Relaxed structures from a DFT study of an O vacancy near the interface of amorphous Al2O3 on β-Ga2O3(-201)

They can include metastable forms and reference structures, such as a clean host or a free molecule. Learned potentials proposed many of the starting structures, and made any amorphous part.

A periodic cell (Al48Ga60O161, charge +2), relaxed in r2SCAN:
269
Lattice="10.5862 0 0 0.3246 10.5813 0 0 0 25.3893" pbc="T T T"
Al 0.572 9.932 0.053
Ga 3.705 6.644 0.187
Ga 9.963 2.296 0.352
Ga 1.75 4.255 0.406
Ga 6.092 8.49 0.356
Ga 8.083 0.075 0.59
O 3.453 4.834 0.772
O 5.521 6.806 0.791
O 4.941 9.899 0.947
O 6.201 3.741 1.012
O 1.078 2.676 1.058
O 0.427 5.507 1.059
O 7.726 9.018 1.079
O 9.775 0.469 1.237
O 3.945 1.869 1.181
O 8.398 6.107 1.212
O 6.787 1.272 1.314
O 2.674 7.666 1.298
O 1.998 10.407 1.297
O 10.573 8.482 1.351
O 8.93 3.363 1.483
Ga 4.423 3.733 2.045
Ga 6.561 5.87 2.128
Ga 2.127 1.592 2.239
Ga 1.105 7.127 2.25
Ga 8.794 7.976 2.275
Ga 3.208 9.213 2.283
Ga 5.187 0.775 2.445
Ga 7.348 2.853 2.447
Ga 9.463 4.903 2.523
Ga 0.339 10.071 2.69
O 2.856 3.174 3.132
O 5.015 5.258 3.097
O 7.181 7.36 3.194
O 3.428 0.331 3.256
O 5.575 2.49 3.309
O 7.681 4.617 3.331
O 9.96 6.681 3.281
O 2.159 5.973 3.398
O 4.391 8.128 3.372
O 1.578 8.805 3.436
O 0.725 1.05 3.495
O 9.326 9.435 3.476
O 6.537 10.198 3.5
O 8.404 1.725 3.588
O 10.62 3.885 3.578
Ga 3.858 6.447 3.968
Ga 1.755 4.31 4.088
Ga 6.046 8.513 4.087
Ga 7.854 0.084 4.196
Ga 10.081 2.23 4.168
Ga 3.247 0.51 5.155
Ga 5.421 2.634 5.191
Ga 7.586 4.75 5.218
Ga 9.794 6.859 5.181
Ga 1.434 8.934 5.307
O 4.956 0.933 5.682
O 7.126 3.052 5.721
O 9.306 5.165 5.692
O 0.909 7.241 5.716
O 3.143 9.405 5.71
O 3.718 6.587 5.849
O 2.104 1.703 5.94
O 4.259 3.833 5.911
O 1.546 4.466 5.933
O 6.44 5.961 5.924
O 8.638 8.047 5.946
O 5.901 8.7 5.928
O 7.724 0.243 6.014
O 9.914 2.366 6
O 10.827 10.154 5.973
Ga 0.542 1.123 7.001
Ga 8.141 2.014 7.027
Ga 2.72 3.236 6.982
Ga 10.324 4.119 6.992
Ga 4.89 5.368 6.95
Ga 1.939 6.208 6.964
Ga 7.09 7.474 6.99
Ga 4.139 8.343 6.962
Ga 9.266 9.578 7.017
Ga 6.29 10.479 7.001
O 2.553 7.776 7.929
O 9.35 0.761 8.008
O 6.575 1.442 8.002
O 0.955 2.883 7.99
O 8.761 3.561 8.004
O 3.145 5.011 7.981
O 0.376 5.646 7.984
O 5.309 7.109 7.978
O 7.49 9.216 8.001
O 4.744 9.889 7.978
O 1.585 0.038 8.195
O 3.765 2.171 8.187
O 5.934 4.301 8.189
O 8.127 6.396 8.202
O 10.315 8.494 8.204
Ga 3.268 0.499 8.776
Ga 5.433 2.639 8.802
Ga 7.607 4.745 8.816
Ga 9.813 6.829 8.806
Ga 1.415 8.947 8.786
Ga 9.204 0.908 9.871
Ga 0.796 3.042 9.858
Ga 2.99 5.148 9.861
Ga 5.18 7.249 9.854
Ga 7.355 9.359 9.871
O 0.32 1.351 10.396
O 2.502 3.461 10.39
O 4.684 5.577 10.424
O 6.874 7.674 10.418
O 9.052 9.8 10.407
O 3.125 0.64 10.624
O 8.037 2.113 10.618
O 10.213 4.242 10.611
O 1.825 6.344 10.636
O 4.005 8.443 10.599
O 1.261 9.092 10.631
O 6.185 10.574 10.599
O 5.297 2.771 10.654
O 7.473 4.89 10.672
O 9.67 6.988 10.659
Ga 1.353 0.281 11.631
Ga 6.48 1.527 11.645
Ga 4.64 9.985 11.623
Ga 3.53 2.41 11.664
Ga 8.665 3.657 11.654
Ga 5.697 4.527 11.712
Ga 0.257 5.766 11.678
Ga 7.888 6.628 11.718
Ga 2.455 7.873 11.653
Ga 10.083 8.735 11.666
O 1.982 1.811 12.641
O 10.702 10.288 12.629
O 4.724 1.169 12.711
O 6.921 3.292 12.73
O 4.123 3.958 12.664
O 6.318 6.066 12.711
O 8.524 8.174 12.668
O 2.872 9.611 12.66
O 7.512 0.445 12.832
O 9.706 2.582 12.826
O 1.293 4.682 12.837
O 9.109 5.412 12.769
O 0.678 7.536 12.771
O 5.675 8.916 12.831
O 3.456 6.848 12.934
Ga 9.209 0.904 13.345
Ga 0.812 3.008 13.384
Ga 2.958 5.155 13.448
Ga 7.36 9.352 13.416
Ga 5.149 7.276 13.459
Al 2.764 9.738 14.427
Al 4.641 1.214 14.512
Al 6.86 3.377 14.525
Al 9.11 5.498 14.594
Al 0.527 7.653 14.581
O 6.268 1.761 15.001
O 4.418 10.158 14.952
O 1.262 0.249 15.141
O 8.51 3.879 15.079
O 10.745 5.987 15.107
O 2.13 8.242 15.147
O 9.047 0.993 15.183
O 0.71 2.927 15.213
O 5.637 4.52 15.212
O 2.852 5.06 15.255
O 7.983 6.681 15.321
O 5.309 7.379 15.31
O 7.236 9.496 15.26
O 3.499 2.314 15.358
O 9.95 8.764 15.393
Al 6.398 6.063 15.898
Al 1.823 1.725 15.989
Al 7.281 0.681 16.103
Al 4.023 3.907 16.092
Al 9.611 2.745 16.207
Al 5.533 9.056 16.158
Al 10.463 10.366 16.159
Al 1.319 5.182 16.429
Al 8.42 8.306 16.416
Al 2.29 8.318 16.944
O 5.606 0.135 17.075
O 0.064 1.387 17.118
O 7.943 2.267 17.092
O 10.444 4.194 17.171
O 8.685 10.221 17.245
O 3.904 9.039 17.271
O 2.605 4.221 17.427
O 6.864 5.286 17.406
O 1.453 6.802 17.352
O 6.71 8.112 17.357
O 2.559 1.047 17.536
O 0.988 9.462 17.453
O 5.042 3.554 17.698
O 9.25 7.222 17.724
Al 4.036 0.138 17.881
Al 6.942 3.459 18.086
Al 1.033 0.438 18.262
Al 8.127 5.996 18.382
Al 3.769 4.26 18.704
Al 0.267 7.463 18.682
Al 7.752 0.599 18.787
Al 10.167 4.151 18.894
O 8.42 4.309 18.985
Al 6.583 8.348 19.113
O 6.58 1.967 19.157
O 4.271 0.522 19.64
O 4.097 5.721 19.634
O 10.656 5.778 19.568
O 2.011 7.979 19.618
O 7.474 9.71 19.742
O 7.396 6.858 19.761
O 4.897 8.472 19.777
O 1.075 0.213 19.941
O 9.052 0.742 19.93
O 0.394 2.918 19.865
O 10.209 8.616 19.939
O 3.457 3.066 19.986
Al 5.086 2.139 20.082
Al 3.536 7.324 20.097
Al 1.89 3.102 20.779
O 5.868 4.016 20.756
Al 1.143 9.155 20.823
Al 4.339 9.837 20.823
Al 10.465 1.322 20.885
Al 8.985 9.667 20.866
Al 5.012 5.522 21.268
Al 0.279 5.814 21.307
Al 7.95 6.564 21.421
O 1.641 4.669 21.671
O 2.824 9.45 21.734
O 5.335 1.741 21.823
O 4.082 7.013 21.78
O 1.564 1.837 21.91
O 9.163 5.259 21.877
O 10.526 10.272 21.933
O 0.837 7.307 22.023
O 8.569 8.113 21.971
O 6.387 6.373 22.196
O 9.485 2.233 22.274
O 5.378 9.597 22.264
O 7.73 0.064 22.444
Al 5.721 3.378 22.387
Al 6.073 0.41 22.718
O 4.341 4.475 22.715
Al 8.853 3.735 22.918
Al 5.45 7.806 22.864
Al 2.664 4.748 23.134
Al 9.264 0.664 23.254
O 7.086 3.481 23.491
Al 3.049 9.326 23.501
Al 1.729 1.712 23.62
Al 0.916 7.323 23.749
Al 8.606 8.378 23.708
O 6.845 8.297 24.048
O 2.985 0.452 24.065
O 2.146 3.369 24.121
O 2.148 6.075 24.218
O 4.203 8.093 24.204
O 5.683 1.197 24.334
O 9.787 7.049 24.273
O 1.506 8.895 24.264
O 0.276 1.025 24.365
O 9.697 4.141 24.428
O 9.458 9.745 24.469
O 8.367 1.62 24.762
Al 6.794 2.507 25.111
Al 4.239 0.731 25.265
Al 9.567 5.648 25.33

A periodic cell (Al48Ga60O161), relaxed in r2SCAN:
269
Lattice="10.5862 0 0 0.3246 10.5813 0 0 0 25.3893" pbc="T T T"
Al 7.277 2.964 0.004
Al 0.495 9.883 0.036
Ga 3.675 6.629 0.182
Ga 6.038 8.509 0.276
Ga 7.882 0.15 0.437
Ga 9.978 2.153 0.379
Ga 1.712 4.221 0.428
O 5.474 6.819 0.743
O 3.414 4.818 0.76
O 0.41 5.491 1.044
O 7.654 9.074 1.024
O 4.824 9.818 1.037
O 3.982 1.845 1.129
O 1.033 2.644 1.07
O 6.205 3.986 1.134
O 9.65 0.428 1.189
O 8.717 3.332 1.235
O 8.404 6.104 1.151
O 6.77 1.46 1.283
O 2.63 7.664 1.26
O 10.525 8.475 1.3
O 1.913 10.4 1.286
Ga 4.374 3.772 2.072
Ga 6.486 5.834 2.055
Ga 2.107 1.563 2.242
Ga 1.075 7.152 2.249
Ga 8.733 8.012 2.219
Ga 3.212 9.212 2.223
Ga 5.139 0.815 2.445
Ga 9.415 4.964 2.479
Ga 7.293 2.86 2.601
Ga 10.881 10.076 2.653
O 2.803 3.177 3.097
O 4.969 5.28 3.131
O 7.136 7.351 3.119
O 3.38 0.359 3.254
O 5.521 2.515 3.343
O 7.71 4.606 3.345
O 9.925 6.707 3.256
O 2.113 5.988 3.401
O 4.331 8.144 3.396
O 1.538 8.806 3.406
O 0.681 1.042 3.482
O 10.554 3.872 3.484
O 9.297 9.422 3.46
O 6.508 10.224 3.473
O 8.408 1.72 3.59
Ga 3.813 6.461 3.993
Ga 6.016 8.513 4.049
Ga 1.692 4.318 4.064
Ga 7.832 0.07 4.189
Ga 10.076 2.234 4.192
Ga 3.214 0.519 5.149
Ga 5.386 2.645 5.231
Ga 7.582 4.766 5.23
Ga 9.772 6.881 5.152
Ga 1.403 8.95 5.271
O 4.923 0.937 5.702
O 7.107 3.061 5.726
O 9.302 5.184 5.704
O 0.879 7.266 5.733
O 3.101 9.422 5.733
O 4.229 3.848 5.939
O 1.501 4.473 5.927
O 6.421 5.965 5.94
O 3.68 6.603 5.885
O 5.878 8.71 5.917
O 7.704 0.256 6.014
O 2.074 1.712 5.953
O 9.894 2.384 6.017
O 8.618 8.058 5.952
O 10.805 10.167 5.979
Ga 0.524 1.127 7.005
Ga 8.121 2.022 7.032
Ga 2.688 3.249 6.982
Ga 10.309 4.138 7.001
Ga 4.866 5.382 6.959
Ga 1.916 6.227 6.968
Ga 7.068 7.487 6.977
Ga 4.113 8.351 6.961
Ga 9.249 9.585 7.008
Ga 6.268 10.477 6.995
O 9.332 0.771 8.019
O 6.557 1.445 8.016
O 0.936 2.893 8.007
O 8.745 3.57 8.022
O 3.116 5.015 7.996
O 0.365 5.656 8.014
O 5.295 7.119 7.989
O 2.541 7.778 7.968
O 7.474 9.225 8.007
O 4.729 9.887 7.999
O 1.556 0.058 8.229
O 3.735 2.187 8.211
O 5.907 4.316 8.214
O 8.1 6.417 8.223
O 10.285 8.518 8.233
Ga 3.253 0.505 8.776
Ga 5.412 2.646 8.804
Ga 7.589 4.758 8.819
Ga 9.793 6.842 8.808
Ga 1.397 8.955 8.79
Ga 9.199 0.911 9.872
Ga 0.792 3.046 9.862
Ga 2.98 5.153 9.862
Ga 5.174 7.253 9.853
Ga 7.351 9.362 9.866
O 0.307 1.362 10.432
O 2.49 3.472 10.427
O 6.862 7.686 10.448
O 9.038 9.811 10.441
O 4.67 5.588 10.454
O 3.121 0.644 10.64
O 8.039 2.113 10.646
O 10.214 4.241 10.641
O 4.005 8.441 10.626
O 6.187 10.573 10.623
O 5.293 2.777 10.669
O 7.468 4.896 10.689
O 1.825 6.342 10.669
O 9.663 6.991 10.677
O 1.255 9.096 10.651
Ga 1.353 0.281 11.637
Ga 6.479 1.53 11.647
Ga 4.639 9.986 11.625
Ga 3.53 2.412 11.67
Ga 8.664 3.66 11.661
Ga 5.696 4.531 11.716
Ga 0.257 5.767 11.686
Ga 7.889 6.63 11.723
Ga 2.454 7.874 11.662
Ga 10.084 8.736 11.675
O 4.73 1.173 12.724
O 1.989 1.805 12.666
O 6.924 3.297 12.746
O 4.13 3.953 12.691
O 6.323 6.064 12.734
O 8.529 8.171 12.69
O 2.875 9.613 12.676
O 10.707 10.285 12.655
O 9.11 5.412 12.789
O 0.681 7.536 12.789
O 7.507 0.458 12.859
O 9.701 2.594 12.856
O 1.289 4.688 12.867
O 5.668 8.922 12.853
O 3.451 6.854 12.961
Ga 9.212 0.907 13.344
Ga 0.818 3.006 13.388
Ga 7.359 9.355 13.409
Ga 2.962 5.155 13.453
Ga 5.152 7.275 13.463
Al 2.78 9.738 14.436
Al 4.656 1.217 14.516
Al 6.868 3.382 14.531
Al 9.123 5.491 14.604
Al 0.547 7.645 14.59
O 6.28 1.767 15.022
O 4.434 10.164 14.966
O 8.517 3.873 15.108
O 10.757 5.98 15.123
O 1.282 0.246 15.159
O 9.066 0.997 15.191
O 0.728 2.923 15.224
O 5.649 4.528 15.219
O 2.15 8.241 15.158
O 2.866 5.056 15.268
O 7.998 6.677 15.33
O 5.316 7.379 15.32
O 7.246 9.498 15.258
O 3.515 2.313 15.365
O 9.972 8.757 15.395
Al 6.411 6.071 15.912
Al 1.846 1.724 16.001
Al 7.3 0.665 16.097
Al 4.045 3.904 16.089
Al 9.631 2.728 16.209
Al 5.547 9.059 16.161
Al 10.482 10.357 16.162
Al 1.339 5.164 16.431
Al 8.443 8.301 16.414
Al 2.321 8.313 16.954
O 5.638 0.129 17.089
O 0.088 1.379 17.125
O 7.962 2.226 17.123
O 10.46 4.18 17.176
O 8.716 10.197 17.226
O 1.485 6.788 17.344
O 6.733 8.092 17.34
O 3.927 9.053 17.273
O 2.622 4.186 17.435
O 6.89 5.263 17.405
O 1.014 9.453 17.452
O 2.589 1.047 17.55
O 5.07 3.526 17.679
O 9.282 7.202 17.711
Al 4.074 0.149 17.91
Al 6.956 3.43 18.095
Al 1.059 0.426 18.265
Al 8.166 5.97 18.365
Al 3.793 4.177 18.707
Al 0.298 7.443 18.671
Al 7.784 0.597 18.769
Al 10.198 4.126 18.9
O 8.446 4.283 18.983
Al 6.613 8.322 19.098
O 6.601 1.954 19.194
O 10.696 5.757 19.549
O 4.144 5.637 19.631
O 2.059 7.941 19.6
O 4.332 0.5 19.677
O 7.429 6.835 19.731
O 4.91 8.407 19.718
O 7.517 9.688 19.694
O 1.138 0.187 19.938
O 9.116 0.724 19.874
O 0.447 2.896 19.852
O 10.252 8.603 19.912
O 3.502 3.013 20.018
Al 3.573 7.249 20.076
Al 5.16 2.112 20.218
Al 1.926 3.079 20.799
Al 1.182 9.121 20.822
Al 9.017 9.653 20.844
Al 4.371 9.761 20.792
Al 10.508 1.293 20.872
O 5.886 3.9 20.851
Al 5.022 5.434 21.288
Al 0.316 5.808 21.29
Al 7.971 6.539 21.392
O 1.675 4.657 21.664
O 2.866 9.422 21.727
O 9.198 5.246 21.816
O 4.092 6.938 21.76
O 1.58 1.818 21.922
O 8.6 8.08 21.927
O 10.573 10.259 21.901
O 5.391 1.68 21.986
O 0.872 7.316 21.977
O 6.404 6.306 22.141
O 5.481 9.461 22.126
O 9.499 2.228 22.222
O 7.794 0.03 22.317
Al 5.76 3.337 22.531
Al 6.138 0.229 22.733
O 4.354 4.43 22.76
Al 5.466 7.744 22.834
Al 8.904 3.742 22.882
Al 9.274 0.654 23.214
Al 2.672 4.728 23.159
Al 3.056 9.342 23.504
Al 1.751 1.69 23.641
O 7.143 3.585 23.598
Al 0.947 7.333 23.709
Al 8.614 8.341 23.671
O 6.872 8.164 24.002
O 3.024 0.457 24.061
O 2.121 3.358 24.129
O 2.166 6.095 24.174
O 9.827 7.063 24.22
O 4.229 8.131 24.158
O 1.502 8.906 24.233
O 0.283 0.988 24.342
O 5.844 0.472 24.433
O 9.726 4.204 24.356
O 9.424 9.741 24.401
O 8.391 1.646 24.664
Al 4.32 0.626 25.268
Al 9.599 5.679 25.285

A periodic cell (Al48Ga60O161), relaxed in r2SCAN:
269
Lattice="10.5862 0 0 0.3246 10.5813 0 0 0 25.3893" pbc="T T T"
Al 0.476 9.947 0.035
Ga 3.681 6.645 0.226
Ga 5.938 8.695 0.15
Ga 7.863 0.142 0.435
Ga 9.877 2.266 0.35
Ga 1.698 4.229 0.465
O 3.392 4.835 0.817
O 5.46 6.904 0.751
O 7.616 9.076 1.013
O 0.996 2.655 1.075
O 6.209 3.992 1.132
O 0.406 5.509 1.075
O 9.61 0.471 1.183
O 3.931 1.907 1.154
O 8.394 6.132 1.164
O 4.796 9.799 1.233
O 6.672 1.414 1.26
O 2.604 7.664 1.293
O 10.492 8.488 1.315
O 1.858 10.412 1.316
O 8.838 3.38 1.437
Ga 6.459 5.874 2.012
Ga 4.358 3.736 2.089
Ga 2.075 1.567 2.218
Ga 8.688 8.02 2.18
Ga 3.225 9.234 2.187
Ga 5.075 0.726 2.328
Ga 1.04 7.169 2.257
Ga 7.274 2.883 2.471
Ga 9.385 4.937 2.489
Ga 10.847 10.092 2.636
O 2.767 3.185 3.133
O 4.947 5.287 3.123
O 7.114 7.359 3.139
O 3.317 0.394 3.277
O 5.502 2.503 3.306
O 9.898 6.704 3.263
O 7.66 4.632 3.352
O 2.079 6 3.432
O 1.494 8.814 3.415
O 0.629 1.061 3.488
O 4.272 8.151 3.468
O 9.256 9.438 3.452
O 6.452 10.251 3.517
O 8.325 1.753 3.599
O 10.53 3.914 3.575
Ga 3.79 6.456 3.975
Ga 5.98 8.53 4.01
Ga 10.009 2.249 4.147
Ga 1.671 4.325 4.07
Ga 7.789 0.09 4.158
Ga 3.2 0.52 5.136
Ga 9.759 6.873 5.137
Ga 5.379 2.633 5.165
Ga 7.558 4.759 5.204
Ga 1.391 8.945 5.258
O 4.896 0.953 5.719
O 7.072 3.071 5.743
O 9.266 5.195 5.724
O 0.857 7.267 5.742
O 3.075 9.434 5.752
O 4.229 3.83 5.929
O 1.5 4.472 5.934
O 6.41 5.955 5.943
O 3.667 6.585 5.879
O 8.613 8.047 5.949
O 5.868 8.702 5.901
O 7.691 0.251 5.999
O 2.066 1.708 5.958
O 9.873 2.379 5.996
O 10.797 10.156 5.983
Ga 4.858 5.368 6.945
Ga 4.106 8.345 6.939
Ga 0.509 1.126 6.984
Ga 8.107 2.019 7.009
Ga 2.688 3.24 6.972
Ga 10.294 4.132 6.983
Ga 1.908 6.221 6.957
Ga 7.056 7.482 6.959
Ga 9.236 9.581 6.99
Ga 6.257 10.475 6.971
O 9.321 0.77 8.004
O 6.552 1.434 8.008
O 0.922 2.891 7.993
O 8.734 3.563 8.011
O 3.112 5.009 7.989
O 0.354 5.649 8.003
O 5.283 7.116 7.976
O 2.533 7.773 7.956
O 7.464 9.222 7.991
O 4.723 9.881 7.985
O 1.546 0.058 8.218
O 3.727 2.183 8.209
O 5.897 4.311 8.211
O 8.089 6.416 8.214
O 10.276 8.515 8.22
Ga 3.245 0.497 8.761
Ga 5.409 2.636 8.789
Ga 7.581 4.753 8.803
Ga 9.784 6.839 8.792
Ga 1.388 8.953 8.772
Ga 5.173 7.251 9.841
Ga 9.197 0.908 9.859
Ga 0.79 3.041 9.851
Ga 2.983 5.147 9.856
Ga 7.349 9.361 9.852
O 0.307 1.356 10.409
O 2.491 3.466 10.406
O 4.674 5.585 10.434
O 6.863 7.683 10.424
O 9.04 9.806 10.416
O 3.123 0.636 10.623
O 8.039 2.112 10.629
O 10.215 4.238 10.626
O 4.006 8.438 10.612
O 1.257 9.089 10.632
O 6.187 10.571 10.607
O 5.296 2.771 10.653
O 7.472 4.891 10.671
O 1.827 6.338 10.656
O 9.668 6.987 10.659
Ga 1.354 0.278 11.626
Ga 6.482 1.526 11.642
Ga 4.643 9.982 11.62
Ga 3.533 2.409 11.659
Ga 8.668 3.655 11.655
Ga 5.699 4.528 11.706
Ga 0.26 5.763 11.681
Ga 7.891 6.63 11.709
Ga 2.456 7.871 11.657
Ga 10.085 8.735 11.662
O 1.987 1.807 12.641
O 10.707 10.285 12.631
O 4.733 1.172 12.711
O 6.93 3.297 12.734
O 4.129 3.955 12.667
O 6.324 6.066 12.707
O 8.528 8.173 12.667
O 2.877 9.61 12.665
O 7.518 0.449 12.838
O 9.712 2.583 12.835
O 9.118 5.414 12.772
O 0.685 7.535 12.78
O 5.68 8.914 12.833
O 1.297 4.681 12.852
O 3.461 6.847 12.947
Ga 9.218 0.902 13.348
Ga 0.822 3.002 13.391
Ga 7.366 9.352 13.413
Ga 2.966 5.151 13.455
Ga 5.159 7.272 13.463
Al 2.791 9.737 14.433
Al 4.666 1.214 14.514
Al 6.883 3.383 14.53
Al 9.137 5.496 14.596
Al 0.56 7.646 14.594
O 4.448 10.157 14.941
O 6.294 1.763 15
O 1.294 0.249 15.147
O 8.54 3.876 15.08
O 0.187 5.979 15.115
O 9.081 0.988 15.187
O 0.737 2.921 15.221
O 5.664 4.531 15.21
O 2.163 8.24 15.156
O 2.878 5.053 15.266
O 8.011 6.68 15.318
O 5.332 7.377 15.312
O 7.261 9.495 15.256
O 3.524 2.312 15.357
O 9.985 8.759 15.396
Al 6.43 6.073 15.918
Al 1.854 1.72 16.01
Al 7.305 0.676 16.111
Al 4.06 3.901 16.098
Al 9.64 2.736 16.214
Al 5.559 9.059 16.164
Al 10.496 10.359 16.173
Al 1.356 5.165 16.445
Al 8.457 8.3 16.426
Al 2.338 8.316 16.96
O 5.643 0.135 17.066
O 0.106 1.379 17.125
O 7.97 2.253 17.081
O 10.475 4.184 17.185
O 8.722 10.204 17.234
O 1.503 6.79 17.349
O 6.744 8.087 17.341
O 3.946 9.055 17.26
O 2.646 4.183 17.434
O 6.919 5.256 17.398
O 1.035 9.459 17.457
O 2.602 1.042 17.55
O 5.089 3.517 17.669
O 9.304 7.199 17.709
Al 4.091 0.148 17.918
Al 6.968 3.41 18.093
Al 1.073 0.431 18.289
Al 8.196 5.955 18.368
Al 3.808 4.124 18.726
Al 0.323 7.434 18.691
Al 7.789 0.552 18.812
Al 10.21 4.119 18.917
O 8.456 4.266 18.988
Al 6.619 8.283 19.114
O 6.615 1.924 19.183
O 10.699 5.758 19.562
O 2.098 7.912 19.639
O 4.362 0.452 19.673
O 4.175 5.565 19.671
O 7.468 6.815 19.731
O 4.913 8.345 19.715
O 7.539 9.645 19.706
O 9.139 0.699 19.887
O 0.456 2.887 19.855
O 10.294 8.592 19.93
O 1.164 0.178 19.96
O 3.483 2.95 20.01
Al 3.602 7.179 20.12
Al 5.199 2.071 20.284
Al 1.928 3.086 20.817
Al 4.396 9.717 20.796
Al 10.521 1.285 20.9
Al 1.225 9.111 20.864
Al 9.05 9.616 20.867
O 5.806 3.729 20.981
Al 0.322 5.839 21.311
Al 5.029 5.312 21.354
Al 7.981 6.51 21.404
O 1.668 4.678 21.673
O 9.234 5.249 21.846
O 4.083 6.862 21.811
O 2.911 9.444 21.787
O 1.55 1.844 21.949
O 8.64 8.044 21.938
O 10.592 10.252 21.922
O 5.373 1.49 22.01
O 0.901 7.341 22.012
O 6.406 6.25 22.102
O 5.54 9.325 22.074
O 9.485 2.22 22.237
O 8.136 10.565 22.322
Al 6.155 0.064 22.752
Al 5.617 3.15 22.753
O 4.298 4.409 22.804
Al 5.475 7.663 22.841
Al 8.89 3.743 22.899
Al 9.258 0.654 23.218
Al 2.647 4.78 23.177
O 7.174 3.689 23.494
Al 3.127 9.461 23.582
Al 1.711 1.746 23.67
Al 0.992 7.395 23.746
Al 8.627 8.299 23.691
O 6.905 8.029 23.997
O 3.071 0.613 24.073
O 2.054 3.426 24.153
O 2.206 6.153 24.22
O 9.874 7.05 24.25
O 4.27 8.186 24.197
O 1.543 8.98 24.268
O 0.232 1.038 24.358
O 9.74 4.149 24.413
O 9.423 9.735 24.405
O 5.798 0.006 24.495
O 8.263 1.67 24.68
Al 4.56 1.295 24.925
Al 6.768 2.833 25.114
Al 9.592 5.661 25.304
